Relaxed structures: F-43m BN(110) on R-3m B6O(01-12)

6 cells of BN(110) on 2 of B6O(01-12), with [1-10] along [2-201]; the film is strained by +3.6% and −3.8% in the plane and −0.3% along its normal. The learned potential PET-MAD placed the film on the substrate, for up to three pairs of terminations. DFT then relaxed up to 6 Å on each side of the interface, with the rest of the substrate held and the rest of the film rigid, and the same atoms of each slab alone.

The interface (B186N66O20), relaxed in r2SCAN+rVV10:
272
Lattice="5.1304 5.3727 0 -5.1304 5.3727 0 0 0 44.8" pbc="T T F"
B 0.871 2.69 6.573
B 0.871 8.063 6.573
B -2.884 3.498 6.84
B 2.247 3.498 6.84
B -2.883 7.252 6.835
B 2.248 7.252 6.835
O -5.011 5.375 7.146
O 0.12 5.375 7.146
B 0.741 1.202 7.499
B 0.742 4.173 7.499
B 0.741 6.574 7.499
B 0.742 9.546 7.499
B -1.82 2.689 7.935
B -1.82 8.062 7.935
B -0.175 2.688 7.966
B -0.175 8.061 7.966
B -2.814 4.124 8.438
B 2.316 4.124 8.438
B -2.81 6.624 8.435
B 2.32 6.624 8.435
O -2.192 5.373 8.89
O 2.939 5.373 8.89
B 0.782 1.81 9.2
B 0.782 3.564 9.203
B 0.782 7.183 9.2
B 0.782 8.937 9.203
B 2.293 2.687 9.45
B 2.293 8.06 9.45
B -1.467 5.373 10.182
B 3.664 5.373 10.182
B 0.052 0.896 10.412
B 0.05 4.478 10.414
B 0.052 6.269 10.412
B 0.05 9.851 10.414
O -2.131 2.687 10.765
O -2.131 8.059 10.765
B -1.494 3.961 11.206
B 3.636 3.961 11.206
B -1.494 6.784 11.206
B 3.636 6.784 11.206
B -4.153 5.373 11.643
B 0.977 5.373 11.643
B -2.465 5.373 11.676
B 2.665 5.373 11.676
B 0.006 1.412 12.113
B 0.006 3.961 12.113
B 0.006 6.784 12.113
B 0.006 9.334 12.113
O 0.632 2.686 12.562
O 0.632 8.059 12.562
B -1.533 4.483 12.904
B 3.597 4.483 12.904
B -1.533 6.263 12.904
B 3.597 6.263 12.904
B -0.016 5.373 13.153
B 5.115 5.373 13.153
B 1.341 2.686 13.872
B 1.341 8.059 13.872
B -2.272 3.576 14.121
B 2.858 3.576 14.121
B -2.272 7.169 14.121
B 2.858 7.169 14.121
O -4.437 5.373 14.463
O 0.693 5.373 14.463
B -3.811 4.098 14.912
B 1.319 4.098 14.912
B -3.811 6.647 14.912
B 1.319 6.647 14.912
B -1.34 2.686 15.349
B -1.34 8.059 15.349
B 0.348 2.686 15.382
B 0.348 8.059 15.382
B -2.311 4.098 15.819
B 2.819 4.098 15.819
B -2.311 6.647 15.819
B 2.819 6.647 15.819
O -1.685 5.373 16.268
O 3.445 5.373 16.268
B 1.28 1.796 16.61
B 1.28 3.576 16.61
B 1.28 7.169 16.61
B 1.28 8.949 16.61
B -2.333 2.686 16.859
B -2.333 8.059 16.859
B -0.976 5.373 17.578
B 4.154 5.373 17.578
B 0.541 0.89 17.828
B 0.541 4.483 17.828
B 0.541 6.263 17.828
B 0.541 9.855 17.828
O -1.624 2.686 18.169
O -1.624 8.059 18.169
B -0.998 1.412 18.618
B -0.998 3.961 18.618
B -0.998 6.784 18.618
B -0.998 9.334 18.618
B -3.657 5.373 19.055
B -1.969 5.373 19.088
B 1.473 5.373 19.055
B 3.161 5.373 19.088
B 0.502 1.412 19.526
B 0.502 3.961 19.526
B 0.502 6.784 19.526
B 0.502 9.334 19.526
O 1.1 2.683 20.021
O 1.139 8.059 19.964
B -1.051 4.489 20.327
B 4.089 4.487 20.289
B -1.048 6.263 20.308
B 4.104 6.268 20.308
B 0.47 5.364 20.55
B -4.646 5.375 20.583
B 1.812 2.675 21.332
B 1.851 8.046 21.276
B 3.35 3.589 21.48
B -1.792 7.172 21.518
B 3.377 7.182 21.524
B -1.78 3.591 21.577
O 1.196 5.336 21.832
O -3.959 5.369 21.931
B 1.832 4.098 22.324
B 1.833 6.581 22.259
B -3.353 4.066 22.376
B -3.303 6.644 22.41
B -0.798 8.087 22.634
B 0.838 7.959 22.715
B -0.852 2.717 22.826
B 0.869 2.69 22.942
B 3.421 4.229 23.122
B 3.351 6.611 23.16
B -1.712 6.652 23.182
B -1.853 4.158 23.306
O -1.263 5.404 23.701
O 3.949 5.444 23.694
B 1.794 7.007 23.947
B 1.97 3.667 24.006
B 1.634 8.723 24.033
B -3.03 7.329 24.137
B -1.599 8.294 24.127
B -1.953 2.645 24.209
B 1.421 4.461 25.382
N 1.758 6.042 25.417
B 0.694 8.996 25.441
N -0.829 8.483 25.491
N -1.566 2.286 25.629
N -2.594 6.783 25.629
N 0.013 4.134 25.668
N -4.291 5.093 25.667
B 3.185 6.223 25.742
B -2.942 5.376 25.842
B -1.16 7.121 25.849
B -0.227 2.768 25.878
B 0.222 0.364 26.84
N 2.171 3.716 26.834
B 3.633 3.919 26.806
N -2.126 4.593 26.835
B -0.617 4.82 26.818
N 3.856 5.469 26.826
N -0.395 6.369 26.826
B 1.1 6.673 26.766
N 1.308 8.193 26.819
N 0.459 1.927 26.888
B 1.924 2.198 26.882
B -2.352 3.054 26.858
N -1.696 2.372 28.131
B 1.521 4.392 28.093
N 1.724 5.96 28.09
B 3.214 6.176 28.136
N -2.54 6.852 28.137
N -0.827 8.634 28.105
B 0.673 8.865 28.1
B -0.198 2.62 28.169
N 0.012 4.172 28.152
N -4.269 5.064 28.151
B -2.772 5.286 28.154
B -1.042 7.085 28.153
B 0.238 0.36 29.397
N 0.444 1.925 29.397
B 1.948 2.151 29.397
B -2.327 3.047 29.397
N 2.154 3.716 29.397
B 3.658 3.942 29.397
N -2.122 4.612 29.397
B -0.617 4.838 29.397
N 3.864 5.507 29.397
N -0.412 6.402 29.397
B 1.093 6.628 29.397
N 1.299 8.193 29.397
N -1.694 2.373 30.669
B -0.19 2.599 30.669
N 0.016 4.164 30.669
B 1.521 4.39 30.669
N -4.259 5.059 30.669
B -2.755 5.285 30.669
N 1.726 5.955 30.669
B 3.231 6.181 30.669
N -2.549 6.85 30.669
B -1.045 7.076 30.669
N -0.839 8.641 30.669
B 0.665 8.867 30.669
B 0.238 0.36 31.942
N 0.444 1.925 31.942
B 1.948 2.151 31.942
B -2.327 3.047 31.942
N 2.154 3.716 31.942
B 3.658 3.942 31.942
N -2.122 4.612 31.942
B -0.617 4.838 31.942
N 3.864 5.507 31.942
N -0.412 6.402 31.942
B 1.093 6.628 31.942
N 1.299 8.193 31.942
N -1.694 2.373 33.214
B -0.19 2.599 33.214
N 0.016 4.164 33.214
B 1.521 4.39 33.214
N -4.259 5.059 33.214
B -2.755 5.285 33.214
N 1.726 5.955 33.214
B 3.231 6.181 33.214
N -2.549 6.85 33.214
B -1.045 7.076 33.214
N -0.839 8.641 33.214
B 0.665 8.867 33.214
B 0.238 0.36 34.486
N 0.444 1.925 34.486
B 1.948 2.151 34.486
B -2.327 3.047 34.486
N 2.154 3.716 34.486
B 3.658 3.942 34.486
N -2.122 4.612 34.486
B -0.617 4.838 34.486
N 3.864 5.507 34.486
N -0.412 6.402 34.486
B 1.093 6.628 34.486
N 1.299 8.193 34.486
N -1.696 2.373 35.746
B -0.193 2.602 35.73
N 0.014 4.163 35.746
B 1.517 4.393 35.73
N -4.261 5.059 35.746
B -2.758 5.288 35.73
N 1.724 5.954 35.746
B 3.227 6.184 35.73
N -2.551 6.85 35.746
B -1.048 7.079 35.73
N -0.841 8.641 35.746
B 0.662 8.87 35.73
B 0.232 0.363 37.071
N 0.457 1.904 37.055
B 1.942 2.154 37.071
B -2.334 3.05 37.071
N 2.167 3.695 37.055
B 3.652 3.945 37.071
N -2.108 4.591 37.055
B -0.624 4.84 37.071
N 3.878 5.486 37.055
N -0.398 6.382 37.055
B 1.087 6.631 37.071
N 1.312 8.173 37.055
B -0.326 2.733 38.053
B 1.384 4.524 38.053
B -2.891 5.419 38.053
B 3.094 6.315 38.053
B -1.181 7.21 38.053
B 0.529 9.001 38.053
N -1.667 2.317 38.275
N 0.043 4.108 38.275
N -4.233 5.004 38.275
N 1.753 5.899 38.275
N -2.523 6.795 38.275
N -0.812 8.585 38.275
